Relaxed surfaces of WPt3 (Cm)

Miller indices refer to the conventional cell with roughly a = 8.8 Å, b = 3.9 Å, c = 17.6 Å, beta = 90.1°. A slab's termination, or an adsorbate's site, needn't be the most stable one. Unless it was free, the lattice is the bulk crystal's, which may come from another functional.

A (312) slab (60 Pt and 20 W atoms), relaxed in r2SCAN with the first 40 atoms held:
80
Lattice="7.3533 0 0 -1.0944 18.2222 0 0 0 21.6556" pbc="T T F"
Pt 0.975 11.586 9.641
W 3.141 0.618 9.685
Pt 0.542 1.592 9.743
Pt 5.216 2.517 9.676
W 2.599 3.414 9.688
Pt -0.002 4.325 9.726
Pt 4.678 5.241 9.665
W 2.064 6.095 9.67
Pt 6.789 7.061 9.686
Pt 4.161 7.927 9.674
Pt 1.525 8.855 9.667
W 6.265 9.859 9.714
Pt 3.638 10.601 9.67
Pt 5.75 12.521 9.717
Pt 3.091 13.463 9.683
W 0.473 14.348 9.69
Pt 5.207 15.213 9.69
Pt 2.549 16.152 9.656
Pt -0.025 17.084 9.738
Pt 4.681 18.045 9.726
Pt 2.075 1.905 11.948
Pt 1.536 4.63 11.936
W 6.276 5.483 11.941
Pt 1.02 7.316 11.945
Pt 5.737 8.244 11.938
Pt 0.497 9.99 11.941
Pt 5.187 10.974 11.912
Pt -0.593 15.541 11.928
W -0.001 0.007 11.956
Pt 4.754 0.981 12.014
W 6.811 2.803 11.959
Pt 4.21 3.714 11.997
Pt 3.648 6.45 11.957
W 3.124 9.247 11.985
Pt 2.609 11.91 11.988
Pt -0.05 12.852 11.954
W 4.685 13.736 11.961
Pt 2.066 14.602 11.961
Pt 4.187 16.473 12.009
Pt 1.54 17.434 11.997
Pt 5.625 16.757 7.34
Pt 0.943 3.094 7.388
Pt 3.134 4.914 7.447
Pt 0.422 5.843 7.412
Pt 2.613 7.612 7.436
Pt -0.071 8.574 7.362
Pt 4.712 9.437 7.395
Pt -0.584 11.208 7.418
Pt 4.057 12.227 7.378
Pt 1.514 13.169 7.392
Pt 6.262 14.026 7.449
Pt 0.971 15.814 7.443
Pt 3.103 17.76 7.428
Pt 1.554 0.388 7.464
Pt 3.66 2.225 7.474
W 5.227 6.766 7.54
W 6.284 1.231 7.59
W 5.757 4.002 7.551
W 2.073 10.44 7.593
W 3.621 14.957 7.6
W 1.528 13.112 14.047
W 3.679 2.161 14.112
W 3.123 4.949 14.073
W -0.007 8.612 14.071
W 3.1 17.613 14.092
Pt 6.329 1.301 14.207
Pt 5.764 4.016 14.203
Pt 0.475 5.867 14.23
Pt 2.586 7.663 14.217
Pt 4.694 9.409 14.186
Pt 2.065 10.333 14.218
Pt 4.199 12.241 14.2
Pt 6.253 14.035 14.194
Pt 5.767 16.852 14.233
Pt 1.669 0.408 14.315
Pt 1.16 3.128 14.288
Pt 5.227 6.674 14.255
Pt -0.466 11.29 14.302
Pt 3.635 14.879 14.262
Pt 1.089 15.845 14.293

A (312) slab (60 Pt and 20 W atoms), relaxed in r2SCAN with the first 40 atoms held:
80
Lattice="7.3533 0 0 -1.0944 18.2222 0 0 0 21.6556" pbc="T T F"
Pt 0.943 3.094 6.138
Pt -0.071 8.574 6.112
Pt 4.712 9.437 6.145
Pt 4.057 12.227 6.128
Pt 1.514 13.169 6.142
Pt 5.625 16.757 6.09
Pt 1.554 0.388 6.214
Pt 3.66 2.225 6.224
Pt 3.134 4.914 6.197
Pt 0.422 5.843 6.162
Pt 2.613 7.612 6.186
Pt -0.584 11.208 6.168
Pt 6.262 14.026 6.199
Pt 0.971 15.814 6.193
Pt 3.103 17.76 6.178
W 6.284 1.231 6.34
W 5.757 4.002 6.301
W 5.227 6.766 6.29
W 2.073 10.44 6.343
W 3.621 14.957 6.35
W 3.141 0.618 8.435
Pt 5.216 2.517 8.426
W 2.599 3.414 8.438
Pt 4.678 5.241 8.415
W 2.064 6.095 8.42
Pt 6.789 7.061 8.436
Pt 4.161 7.927 8.424
Pt 1.525 8.855 8.417
Pt 3.638 10.601 8.42
Pt 0.975 11.586 8.391
Pt 3.091 13.463 8.433
W 0.473 14.348 8.44
Pt 5.207 15.213 8.44
Pt 2.549 16.152 8.406
Pt 0.542 1.592 8.493
Pt -0.002 4.325 8.476
W 6.265 9.859 8.464
Pt 5.75 12.521 8.467
Pt -0.025 17.084 8.488
Pt 4.681 18.045 8.476
Pt 5.186 10.994 10.642
Pt 4.733 0.986 10.695
Pt 2.038 1.907 10.706
Pt 4.179 3.718 10.717
Pt 1.505 4.629 10.686
Pt 3.638 6.472 10.665
Pt 1.032 7.324 10.704
Pt 5.743 8.251 10.682
Pt 0.501 10.022 10.685
Pt 2.609 11.911 10.742
Pt -0.059 12.863 10.692
Pt 2.07 14.613 10.69
Pt -0.585 15.558 10.651
Pt 4.18 16.454 10.722
Pt 1.509 17.449 10.719
W 7.33 0.018 10.77
W 6.794 2.826 10.757
W 6.248 5.514 10.8
W 3.146 9.247 10.814
W 4.689 13.728 10.781
W 3.656 2.143 12.834
W 3.109 4.954 12.805
W -0.003 8.626 12.816
W 1.523 13.128 12.788
W 3.085 17.624 12.807
Pt 6.283 1.295 12.96
Pt 1.141 3.136 13.042
Pt 5.716 4.011 12.978
Pt 0.462 5.878 12.998
Pt 5.205 6.681 13.024
Pt 2.586 7.663 12.985
Pt 4.711 9.421 12.961
Pt 2.067 10.339 12.987
Pt 4.204 12.239 12.968
Pt 6.257 14.05 12.952
Pt 3.626 14.878 13.015
Pt 1.086 15.85 13.026
Pt 5.739 16.843 12.985
Pt 1.636 0.405 13.059
Pt -0.462 11.3 13.052

A (312) slab (60 Pt and 20 W atoms), relaxed in r2SCAN with the first 40 atoms held:
80
Lattice="7.3533 0 0 -1.0944 18.2222 0 0 0 21.6556" pbc="T T F"
Pt 1.669 0.408 6.091
Pt 1.16 3.128 6.117
Pt -0.466 11.29 6.104
Pt 3.635 14.879 6.144
Pt 1.089 15.845 6.112
Pt 6.329 1.301 6.198
Pt 5.764 4.016 6.202
Pt 0.475 5.867 6.176
Pt 5.227 6.674 6.151
Pt 2.586 7.663 6.188
Pt 4.694 9.409 6.219
Pt 2.065 10.333 6.187
Pt 4.199 12.241 6.205
Pt 6.253 14.035 6.212
Pt 5.767 16.852 6.173
W 3.679 2.161 6.294
W 3.123 4.949 6.333
W -0.007 8.612 6.334
W 3.1 17.613 6.314
W 1.528 13.112 6.358
W -0.001 0.007 8.449
Pt 4.754 0.981 8.391
W 6.811 2.803 8.446
Pt 4.21 3.714 8.408
Pt 3.648 6.45 8.449
W 3.124 9.247 8.421
Pt 2.609 11.91 8.417
W 4.685 13.736 8.444
Pt 2.066 14.602 8.444
Pt 4.187 16.473 8.396
Pt 1.54 17.434 8.409
Pt 2.075 1.905 8.458
Pt 1.536 4.63 8.47
W 6.276 5.483 8.465
Pt 1.02 7.316 8.461
Pt 5.737 8.244 8.467
Pt 0.497 9.99 8.465
Pt 5.187 10.974 8.493
Pt -0.05 12.852 8.451
Pt -0.593 15.541 8.478
Pt -0.025 17.06 10.64
Pt 0.556 1.581 10.666
Pt 5.236 2.498 10.695
W 2.619 3.402 10.725
Pt 0.026 4.318 10.7
Pt 4.691 5.236 10.705
Pt 6.797 7.07 10.719
Pt 4.151 7.948 10.708
Pt 1.544 8.856 10.718
Pt 3.661 10.602 10.704
Pt 5.749 12.501 10.661
Pt 3.083 13.444 10.692
Pt 5.212 15.192 10.696
Pt 2.55 16.157 10.741
Pt 4.691 17.999 10.652
W 3.137 0.631 10.756
W 2.072 6.095 10.834
W 6.303 9.828 10.84
Pt 0.969 11.594 10.751
W 0.465 14.348 10.791
W 6.288 1.219 12.797
W 5.771 3.994 12.834
W 2.095 10.445 12.796
W 3.625 14.951 12.788
Pt 1.56 0.377 12.943
Pt 3.684 2.223 12.929
W 5.229 6.757 12.855
Pt 0.953 3.084 13.025
Pt 3.162 4.916 12.968
Pt 0.425 5.845 13.012
Pt 2.63 7.621 12.991
Pt 4.717 9.44 13.033
Pt -0.565 11.228 13.027
Pt 4.061 12.233 13.011
Pt 1.526 13.173 13.024
Pt 6.263 14.013 12.966
Pt 0.974 15.822 12.973
Pt 3.113 17.754 12.979
Pt -0.052 8.583 13.058
Pt 5.629 16.745 13.056

A (312) slab with H added as an adsorbate (1 H, 60 Pt and 20 W atoms), relaxed in r2SCAN with the first 40 atoms held:
81
Lattice="7.3533 0 0 -1.0944 18.2222 0 0 0 21.6556" pbc="T T F"
Pt 1.669 0.408 6.091
Pt 1.16 3.128 6.117
Pt -0.466 11.29 6.104
Pt 3.635 14.879 6.144
Pt 1.089 15.845 6.112
Pt 6.329 1.301 6.198
Pt 5.764 4.016 6.202
Pt 0.475 5.867 6.176
Pt 5.227 6.674 6.151
Pt 2.586 7.663 6.188
Pt 4.694 9.409 6.219
Pt 2.065 10.333 6.187
Pt 4.199 12.241 6.205
Pt 6.253 14.035 6.212
Pt 5.767 16.852 6.173
W 3.679 2.161 6.294
W 3.123 4.949 6.333
W -0.007 8.612 6.334
W 3.1 17.613 6.314
W 1.528 13.112 6.358
W -0.001 0.007 8.449
Pt 4.754 0.981 8.391
W 6.811 2.803 8.446
Pt 4.21 3.714 8.408
Pt 3.648 6.45 8.449
W 3.124 9.247 8.421
Pt 2.609 11.91 8.417
W 4.685 13.736 8.444
Pt 2.066 14.602 8.444
Pt 4.187 16.473 8.396
Pt 1.54 17.434 8.409
Pt 2.075 1.905 8.458
Pt 1.536 4.63 8.47
W 6.276 5.483 8.465
Pt 1.02 7.316 8.461
Pt 5.737 8.244 8.467
Pt 0.497 9.99 8.465
Pt 5.187 10.974 8.493
Pt -0.05 12.852 8.451
Pt -0.593 15.541 8.478
Pt -0.025 17.062 10.638
Pt 0.552 1.579 10.665
Pt 5.238 2.506 10.704
W 2.617 3.394 10.719
Pt 0.023 4.317 10.691
Pt 4.688 5.243 10.709
Pt 6.789 7.068 10.726
Pt 4.157 7.953 10.702
Pt 1.549 8.85 10.716
Pt 3.665 10.599 10.706
Pt 0.973 11.59 10.75
Pt 5.751 12.5 10.66
Pt 3.085 13.442 10.69
Pt 5.212 15.193 10.696
Pt 2.551 16.156 10.743
Pt 4.686 18.003 10.654
W 3.138 0.635 10.76
W 2.063 6.094 10.827
W 6.301 9.818 10.842
W 0.466 14.346 10.79
W 6.284 1.212 12.8
W 5.766 4.069 12.849
W 2.097 10.436 12.796
W 3.628 14.948 12.788
Pt 1.563 0.376 12.944
Pt 3.698 2.211 12.926
W 5.23 6.704 12.913
Pt 0.94 3.071 13.015
Pt 3.123 4.898 12.953
Pt 0.527 5.863 12.98
Pt 2.667 7.633 13.002
Pt -0.034 8.593 13.047
Pt 4.731 9.452 13.031
Pt -0.56 11.229 13.025
Pt 4.064 12.231 13.011
Pt 1.527 13.175 13.018
Pt 6.262 14.015 12.965
Pt 0.971 15.821 12.969
Pt 3.115 17.746 12.984
Pt 5.636 16.757 13.051
H 5.577 5.417 14.206

A (312) slab with H added as an adsorbate (1 H, 60 Pt and 20 W atoms), relaxed in r2SCAN with the first 40 atoms held:
81
Lattice="7.3533 0 0 -1.0944 18.2222 0 0 0 21.6556" pbc="T T F"
Pt 0.943 3.094 6.138
Pt -0.071 8.574 6.112
Pt 4.712 9.437 6.145
Pt 4.057 12.227 6.128
Pt 1.514 13.169 6.142
Pt 5.625 16.757 6.09
Pt 1.554 0.388 6.214
Pt 3.66 2.225 6.224
Pt 3.134 4.914 6.197
Pt 0.422 5.843 6.162
Pt 2.613 7.612 6.186
Pt -0.584 11.208 6.168
Pt 6.262 14.026 6.199
Pt 0.971 15.814 6.193
Pt 3.103 17.76 6.178
W 6.284 1.231 6.34
W 5.757 4.002 6.301
W 5.227 6.766 6.29
W 2.073 10.44 6.343
W 3.621 14.957 6.35
W 3.141 0.618 8.435
Pt 5.216 2.517 8.426
W 2.599 3.414 8.438
Pt 4.678 5.241 8.415
W 2.064 6.095 8.42
Pt 6.789 7.061 8.436
Pt 4.161 7.927 8.424
Pt 1.525 8.855 8.417
Pt 3.638 10.601 8.42
Pt 0.975 11.586 8.391
Pt 3.091 13.463 8.433
W 0.473 14.348 8.44
Pt 5.207 15.213 8.44
Pt 2.549 16.152 8.406
Pt 0.542 1.592 8.493
Pt -0.002 4.325 8.476
W 6.265 9.859 8.464
Pt 5.75 12.521 8.467
Pt -0.025 17.084 8.488
Pt 4.681 18.045 8.476
Pt 5.186 10.994 10.641
Pt 4.741 0.983 10.701
Pt 2.045 1.905 10.697
W 6.795 2.832 10.746
Pt 4.179 3.71 10.725
Pt 1.51 4.63 10.685
Pt 3.641 6.468 10.666
Pt 1.03 7.323 10.701
Pt 5.743 8.253 10.68
Pt 0.501 10.021 10.685
Pt 2.608 11.91 10.741
Pt -0.062 12.866 10.691
Pt 2.068 14.615 10.688
Pt -0.59 15.561 10.652
Pt 4.175 16.458 10.731
Pt 1.516 17.444 10.719
W 7.339 0.018 10.782
W 6.249 5.508 10.8
W 3.147 9.245 10.81
W 4.685 13.733 10.783
W 3.114 4.955 12.808
W -0.005 8.625 12.816
W 1.523 13.121 12.786
Pt 6.315 1.313 12.943
W 3.651 2.087 12.857
W 3.064 17.665 12.858
Pt 1.55 0.384 13.021
Pt 1.157 3.145 13.038
Pt 5.708 4.015 12.972
Pt 0.459 5.875 12.996
Pt 5.209 6.686 13.023
Pt 2.587 7.657 12.98
Pt 4.709 9.424 12.958
Pt 2.063 10.336 12.985
Pt 4.202 12.23 12.97
Pt 6.252 14.051 12.952
Pt 3.616 14.86 13.01
Pt 1.078 15.839 13.008
Pt 5.705 16.826 12.991
Pt -0.464 11.299 13.055
H 3.945 0.769 14.181

A (312) slab with H added as an adsorbate (1 H, 60 Pt and 20 W atoms), relaxed in r2SCAN with the first 40 atoms held:
81
Lattice="7.3533 0 0 -1.0944 18.2222 0 0 0 21.6556" pbc="T T F"
Pt 0.943 3.094 6.138
Pt -0.071 8.574 6.112
Pt 4.712 9.437 6.145
Pt 4.057 12.227 6.128
Pt 1.514 13.169 6.142
Pt 5.625 16.757 6.09
Pt 1.554 0.388 6.214
Pt 3.66 2.225 6.224
Pt 3.134 4.914 6.197
Pt 0.422 5.843 6.162
Pt 2.613 7.612 6.186
Pt -0.584 11.208 6.168
Pt 6.262 14.026 6.199
Pt 0.971 15.814 6.193
Pt 3.103 17.76 6.178
W 6.284 1.231 6.34
W 5.757 4.002 6.301
W 5.227 6.766 6.29
W 2.073 10.44 6.343
W 3.621 14.957 6.35
W 3.141 0.618 8.435
Pt 5.216 2.517 8.426
W 2.599 3.414 8.438
Pt 4.678 5.241 8.415
W 2.064 6.095 8.42
Pt 6.789 7.061 8.436
Pt 4.161 7.927 8.424
Pt 1.525 8.855 8.417
Pt 3.638 10.601 8.42
Pt 0.975 11.586 8.391
Pt 3.091 13.463 8.433
W 0.473 14.348 8.44
Pt 5.207 15.213 8.44
Pt 2.549 16.152 8.406
Pt 0.542 1.592 8.493
Pt -0.002 4.325 8.476
W 6.265 9.859 8.464
Pt 5.75 12.521 8.467
Pt -0.025 17.084 8.488
Pt 4.681 18.045 8.476
Pt -0.587 15.554 10.648
Pt 4.731 0.987 10.694
Pt 2.037 1.908 10.705
Pt 4.178 3.72 10.715
Pt 1.502 4.634 10.686
Pt 3.634 6.474 10.664
Pt 1.031 7.337 10.705
Pt 5.738 8.253 10.677
Pt 0.48 10.03 10.693
Pt 5.191 10.998 10.66
Pt 2.603 11.908 10.737
Pt -0.065 12.849 10.717
Pt 2.058 14.606 10.693
Pt 4.174 16.455 10.72
Pt 1.507 17.449 10.719
W 7.329 0.019 10.768
W 6.793 2.826 10.756
W 6.245 5.517 10.795
W 3.141 9.25 10.811
W 4.69 13.724 10.781
W 3.652 2.15 12.833
W 3.107 4.954 12.805
W -0.019 8.629 12.815
W 1.534 13.141 12.79
W 3.08 17.631 12.807
Pt 6.28 1.296 12.957
Pt 1.138 3.141 13.041
Pt 5.715 4.014 12.975
Pt 0.457 5.886 12.992
Pt 5.201 6.681 13.021
Pt 2.582 7.662 12.987
Pt 4.705 9.422 12.96
Pt 2.059 10.34 12.968
Pt 4.175 12.259 12.98
Pt 6.239 14.061 12.952
Pt 3.612 14.892 13.01
Pt 1.072 15.856 13.028
Pt 5.735 16.845 12.98
Pt 1.632 0.413 13.057
Pt -0.47 11.293 13.192
H -0.452 11.405 14.738

A (312) slab with OH added as an adsorbate (1 H, 1 O, 60 Pt and 20 W atoms), relaxed in r2SCAN with the first 40 atoms held:
82
Lattice="7.3533 0 0 -1.0944 18.2222 0 0 0 21.6556" pbc="T T F"
Pt 0.943 3.094 6.138
Pt -0.071 8.574 6.112
Pt 4.712 9.437 6.145
Pt 4.057 12.227 6.128
Pt 1.514 13.169 6.142
Pt 5.625 16.757 6.09
Pt 1.554 0.388 6.214
Pt 3.66 2.225 6.224
Pt 3.134 4.914 6.197
Pt 0.422 5.843 6.162
Pt 2.613 7.612 6.186
Pt -0.584 11.208 6.168
Pt 6.262 14.026 6.199
Pt 0.971 15.814 6.193
Pt 3.103 17.76 6.178
W 6.284 1.231 6.34
W 5.757 4.002 6.301
W 5.227 6.766 6.29
W 2.073 10.44 6.343
W 3.621 14.957 6.35
W 3.141 0.618 8.435
Pt 5.216 2.517 8.426
W 2.599 3.414 8.438
Pt 4.678 5.241 8.415
W 2.064 6.095 8.42
Pt 6.789 7.061 8.436
Pt 4.161 7.927 8.424
Pt 1.525 8.855 8.417
Pt 3.638 10.601 8.42
Pt 0.975 11.586 8.391
Pt 3.091 13.463 8.433
W 0.473 14.348 8.44
Pt 5.207 15.213 8.44
Pt 2.549 16.152 8.406
Pt 0.542 1.592 8.493
Pt -0.002 4.325 8.476
W 6.265 9.859 8.464
Pt 5.75 12.521 8.467
Pt -0.025 17.084 8.488
Pt 4.681 18.045 8.476
Pt 5.184 10.994 10.642
Pt 4.735 0.98 10.708
Pt 2.056 1.912 10.7
W 6.791 2.831 10.738
Pt 4.186 3.701 10.725
Pt 1.513 4.629 10.682
Pt 3.64 6.465 10.665
Pt 1.029 7.322 10.704
Pt 5.741 8.251 10.682
Pt 0.499 10.021 10.684
Pt 2.605 11.91 10.741
Pt -0.065 12.869 10.692
Pt 2.066 14.611 10.687
Pt -0.589 15.56 10.653
Pt 4.17 16.463 10.736
Pt 1.529 17.443 10.717
W 7.333 0.018 10.757
W 6.25 5.519 10.792
W 3.145 9.246 10.81
W 4.681 13.731 10.783
W 3.113 4.941 12.807
W -0.004 8.626 12.817
W 1.515 13.121 12.788
Pt 6.33 1.328 12.917
W 3.652 2.121 12.884
Pt 6.25 14.054 12.948
W 3.046 17.625 12.892
Pt 1.514 0.376 12.959
Pt 1.153 3.153 13.049
Pt 5.728 4.021 12.964
Pt 0.467 5.874 12.994
Pt 5.213 6.684 13.019
Pt 2.59 7.659 12.979
Pt 4.708 9.422 12.958
Pt 2.061 10.337 12.986
Pt 4.195 12.235 12.966
Pt 3.604 14.869 13.01
Pt 1.072 15.845 13.018
Pt 5.691 16.829 12.987
Pt -0.468 11.299 13.054
O 3.938 0.763 14.496
H 3.235 0.622 15.146

A (312) slab with OH added as an adsorbate (1 H, 1 O, 60 Pt and 20 W atoms), relaxed in r2SCAN with the first 40 atoms held:
82
Lattice="7.3533 0 0 -1.0944 18.2222 0 0 0 21.6556" pbc="T T F"
Pt 1.669 0.408 6.091
Pt 1.16 3.128 6.117
Pt -0.466 11.29 6.104
Pt 3.635 14.879 6.144
Pt 1.089 15.845 6.112
Pt 6.329 1.301 6.198
Pt 5.764 4.016 6.202
Pt 0.475 5.867 6.176
Pt 5.227 6.674 6.151
Pt 2.586 7.663 6.188
Pt 4.694 9.409 6.219
Pt 2.065 10.333 6.187
Pt 4.199 12.241 6.205
Pt 6.253 14.035 6.212
Pt 5.767 16.852 6.173
W 3.679 2.161 6.294
W 3.123 4.949 6.333
W -0.007 8.612 6.334
W 3.1 17.613 6.314
W 1.528 13.112 6.358
W -0.001 0.007 8.449
Pt 4.754 0.981 8.391
W 6.811 2.803 8.446
Pt 4.21 3.714 8.408
Pt 3.648 6.45 8.449
W 3.124 9.247 8.421
Pt 2.609 11.91 8.417
W 4.685 13.736 8.444
Pt 2.066 14.602 8.444
Pt 4.187 16.473 8.396
Pt 1.54 17.434 8.409
Pt 2.075 1.905 8.458
Pt 1.536 4.63 8.47
W 6.276 5.483 8.465
Pt 1.02 7.316 8.461
Pt 5.737 8.244 8.467
Pt 0.497 9.99 8.465
Pt 5.187 10.974 8.493
Pt -0.05 12.852 8.451
Pt -0.593 15.541 8.478
Pt -0.023 17.062 10.639
Pt 0.552 1.58 10.663
Pt 5.237 2.513 10.702
W 2.624 3.395 10.713
Pt 0.015 4.31 10.694
Pt 4.7 5.246 10.718
Pt 6.781 7.078 10.73
Pt 4.158 7.944 10.691
Pt 1.552 8.852 10.713
Pt 3.669 10.6 10.71
Pt 5.753 12.501 10.66
Pt 3.085 13.443 10.691
Pt 5.213 15.193 10.696
Pt 2.553 16.157 10.742
Pt 4.689 18.005 10.654
W 3.141 0.626 10.753
W 2.074 6.098 10.795
W 6.303 9.821 10.835
Pt 0.976 11.59 10.751
W 0.468 14.344 10.791
W 6.287 1.228 12.802
W 2.1 10.429 12.801
W 3.632 14.95 12.789
Pt 1.563 0.377 12.943
Pt 3.688 2.213 12.922
W 5.765 4.034 12.884
Pt 3.102 4.893 12.928
Pt 0.553 5.873 12.924
Pt 0.95 3.068 13.021
W 5.223 6.736 12.952
Pt 2.688 7.639 12.994
Pt 4.745 9.441 13.03
Pt -0.555 11.232 13.021
Pt 4.067 12.23 13.011
Pt 1.532 13.176 13.018
Pt 6.264 14.016 12.966
Pt 0.975 15.825 12.969
Pt 3.119 17.75 12.982
Pt -0.019 8.594 13.052
Pt 5.637 16.756 13.052
O 5.594 5.383 14.522
H 6.315 5.518 15.151

A (312) slab with OH added as an adsorbate (1 H, 1 O, 60 Pt and 20 W atoms), relaxed in r2SCAN with the first 40 atoms held:
82
Lattice="7.3533 0 0 -1.0944 18.2222 0 0 0 21.6556" pbc="T T F"
Pt 0.943 3.094 6.138
Pt -0.071 8.574 6.112
Pt 4.712 9.437 6.145
Pt 4.057 12.227 6.128
Pt 1.514 13.169 6.142
Pt 5.625 16.757 6.09
Pt 1.554 0.388 6.214
Pt 3.66 2.225 6.224
Pt 3.134 4.914 6.197
Pt 0.422 5.843 6.162
Pt 2.613 7.612 6.186
Pt -0.584 11.208 6.168
Pt 6.262 14.026 6.199
Pt 0.971 15.814 6.193
Pt 3.103 17.76 6.178
W 6.284 1.231 6.34
W 5.757 4.002 6.301
W 5.227 6.766 6.29
W 2.073 10.44 6.343
W 3.621 14.957 6.35
W 3.141 0.618 8.435
Pt 5.216 2.517 8.426
W 2.599 3.414 8.438
Pt 4.678 5.241 8.415
W 2.064 6.095 8.42
Pt 6.789 7.061 8.436
Pt 4.161 7.927 8.424
Pt 1.525 8.855 8.417
Pt 3.638 10.601 8.42
Pt 0.975 11.586 8.391
Pt 3.091 13.463 8.433
W 0.473 14.348 8.44
Pt 5.207 15.213 8.44
Pt 2.549 16.152 8.406
Pt 0.542 1.592 8.493
Pt -0.002 4.325 8.476
W 6.265 9.859 8.464
Pt 5.75 12.521 8.467
Pt -0.025 17.084 8.488
Pt 4.681 18.045 8.476
Pt 5.193 10.991 10.642
Pt -0.584 15.563 10.65
Pt 4.733 0.987 10.694
Pt 2.04 1.909 10.708
Pt 4.181 3.719 10.713
Pt 1.505 4.625 10.679
Pt 3.636 6.472 10.655
Pt 1.031 7.314 10.666
Pt 5.762 8.244 10.697
Pt 0.496 9.989 10.735
Pt 2.607 11.908 10.728
Pt -0.045 12.874 10.667
Pt 2.079 14.623 10.687
Pt 4.182 16.46 10.722
Pt 1.513 17.451 10.717
W 7.334 0.022 10.769
W 6.794 2.819 10.751
W 6.249 5.521 10.776
W 3.131 9.246 10.8
W 4.698 13.738 10.772
W 3.659 2.147 12.834
W 3.106 4.943 12.794
W 1.54 13.143 12.775
W 3.085 17.631 12.808
Pt 4.67 9.427 12.92
Pt 6.255 14.062 12.946
Pt 6.283 1.295 12.959
Pt 1.137 3.138 13.044
Pt 5.725 4 12.967
Pt 0.459 5.871 12.972
Pt 5.181 6.648 12.995
Pt 2.571 7.661 12.967
Pt 2.074 10.365 12.998
Pt -0.462 11.363 12.974
Pt 4.182 12.257 12.958
Pt 3.632 14.896 13.014
Pt 1.087 15.856 13.021
Pt 5.744 16.849 12.985
Pt 1.636 0.409 13.062
W 0.034 8.61 13.07
O -0.3 8.736 14.894
H -0.301 9.569 15.381
